Relaxed structures from a DFT study of a vacancy of B in BN (P63/mmc); at the measured lattice

They can include metastable forms, forms that only their symmetry keeps from distorting, and reference structures, such as a clean host or a free molecule. Many lattices were held, and may come from another functional. Learned potentials proposed many of the starting structures, and made any amorphous part.

A supercell with the defect (83 B and 84 N atoms, charge -2, net moment 1 μB), relaxed in HSE06:
167
Lattice="-8.764 6.5056 -6.661 -8.764 6.5056 6.661 8.764 6.5056 -6.661" pbc="T T T"
N 0.002 11.546 -11.685
B -1.248 12.268 -11.687
N -1.249 13.716 -11.674
N -5.051 14.425 -8.554
N -6.264 12.251 -8.358
N -3.764 12.275 -8.357
B -3.797 13.728 -8.419
N -2.525 14.444 -8.361
B -5.085 15.888 -8.427
B -6.259 9.377 -8.28
B -3.756 9.384 -8.294
B -1.254 9.387 -8.295
B 1.25 9.387 -8.288
B 3.753 9.387 -8.294
N -5.006 10.101 -8.279
N -2.504 10.111 -8.303
N -0.002 10.112 -8.297
N 2.502 10.112 -8.296
B -5.016 11.549 -8.315
B -2.513 11.559 -8.326
B -0.005 11.558 -8.307
N -1.258 12.28 -8.325
B -1.27 13.727 -8.334
N -6.247 16.66 -8.313
B -8.76 16.605 -5.051
B -6.261 16.605 -5.05
N -6.26 5.041 -5.024
N -3.759 5.041 -5.027
N -1.255 5.045 -5.006
N 3.761 5.045 -5.005
N 6.265 5.041 -5.026
B -7.511 5.762 -5.025
B -5.009 5.763 -5.026
B -2.504 5.768 -5.013
B 5.01 5.768 -5.012
N -7.511 7.21 -5.006
N -5.009 7.21 -5.013
N -2.508 7.211 -5.005
N 5.014 7.211 -5.004
B -8.763 7.932 -5.008
B -6.259 7.932 -5.008
B -3.752 7.932 -5.005
B 6.258 7.932 -5.005
N -8.763 9.379 -5.003
N -6.259 9.38 -5.002
N -3.753 9.38 -4.991
B -10.02 10.101 -5.003
B -7.511 10.102 -5.008
B -5.002 10.101 -5.003
B -2.489 10.099 -4.952
N -10.016 11.548 -5.01
N -7.511 11.548 -5.016
N -5.006 11.548 -5.009
N -2.501 11.55 -4.982
B -8.764 12.271 -5.026
B -6.257 12.271 -5.025
B -3.75 12.27 -5.006
B -1.243 12.27 -4.974
N -8.763 13.715 -5.034
N -6.259 13.715 -5.033
N -3.754 13.717 -5.022
N -1.249 13.721 -5.001
B -10.015 14.439 -5.036
B -7.511 14.441 -5.039
B -5.007 14.439 -5.035
B -2.501 14.441 -5.016
N -10.014 15.883 -5.034
N -7.511 15.882 -5.029
N -5.008 15.883 -5.034
N 1.253 5.051 -4.907
B -0.003 5.79 -4.901
B 2.509 5.791 -4.9
B -1.238 7.928 -4.89
B 3.744 7.928 -4.888
N -1.249 9.383 -4.885
N 3.755 9.383 -4.884
N 0.003 11.554 -4.941
N -0.018 7.208 -4.783
N 2.524 7.208 -4.782
B 0.024 10.096 -4.816
B 2.482 10.096 -4.816
N 1.253 9.397 -4.684
B 1.253 7.923 -4.248
N 1.25 7.666 -2.658
B 0.036 7.161 -2.087
B 2.464 7.161 -2.087
N -1.213 7.92 -1.894
B -2.467 7.223 -1.758
B -1.179 9.383 -1.766
B -1.248 5.043 -1.654
B 1.25 5.027 -1.678
B -3.751 5.053 -1.664
N 0 5.745 -1.698
N -7.514 5.775 -1.651
N -5.007 5.774 -1.663
N -2.5 5.77 -1.696
B -7.514 7.221 -1.657
B -4.994 7.222 -1.673
N -8.771 7.941 -1.663
N -6.257 7.941 -1.663
N -3.739 7.938 -1.7
B -11.293 9.387 -1.698
B -8.772 9.387 -1.662
B -6.256 9.388 -1.662
B -3.735 9.387 -1.698
N -12.54 10.1 -1.707
N -10.025 10.106 -1.671
N -7.514 10.108 -1.655
N -5.003 10.107 -1.671
N -2.489 10.101 -1.707
N -0.017 10.154 -1.652
B -12.534 11.545 -1.669
B -2.494 11.546 -1.669
B -10.022 11.553 -1.655
B -5.006 11.553 -1.655
N -13.767 12.289 -1.65
N -11.27 12.274 -1.657
N -3.758 12.274 -1.656
N -1.261 12.289 -1.65
B -2.509 2.878 -1.632
B -0.005 2.872 -1.619
N -3.76 3.606 -1.641
N -1.258 3.596 -1.618
N 1.25 3.586 -1.614
B -6.26 5.052 -1.646
B -15.038 11.542 -1.641
B 0.01 11.542 -1.641
B -7.514 11.555 -1.644
N -8.766 12.277 -1.643
N -6.262 12.277 -1.643
B -13.771 13.72 -1.639
B -11.269 13.719 -1.642
B -8.765 13.724 -1.629
B -6.264 13.724 -1.629
B -3.76 13.719 -1.641
B -1.258 13.72 -1.639
N -15.021 14.447 -1.626
N -12.515 14.447 -1.641
N -10.016 14.446 -1.637
N -7.514 14.447 -1.635
N -5.012 14.446 -1.636
N -2.513 14.447 -1.641
N -2.504 7.211 1.638
B -3.757 7.935 1.644
N -11.268 9.381 1.639
N -3.754 9.381 1.639
B -12.521 10.102 1.628
B -2.5 10.102 1.628
N -2.504 2.874 1.669
B -3.768 3.593 1.709
N -6.261 5.049 1.72
N -3.757 5.044 1.678
B -7.511 5.767 1.717
B -5.015 5.764 1.687
B -2.508 5.764 1.654
N -7.511 7.22 1.681
N -5.008 7.215 1.66
B -8.761 7.941 1.672
B -6.26 7.941 1.672
N -8.763 9.387 1.671
N -6.259 9.387 1.671
B -10.016 10.11 1.652
B -7.511 10.12 1.698
B -5.006 10.111 1.652
N -7.514 5.796 5.038
B -7.514 7.215 5.035
N -8.771 7.941 5.035
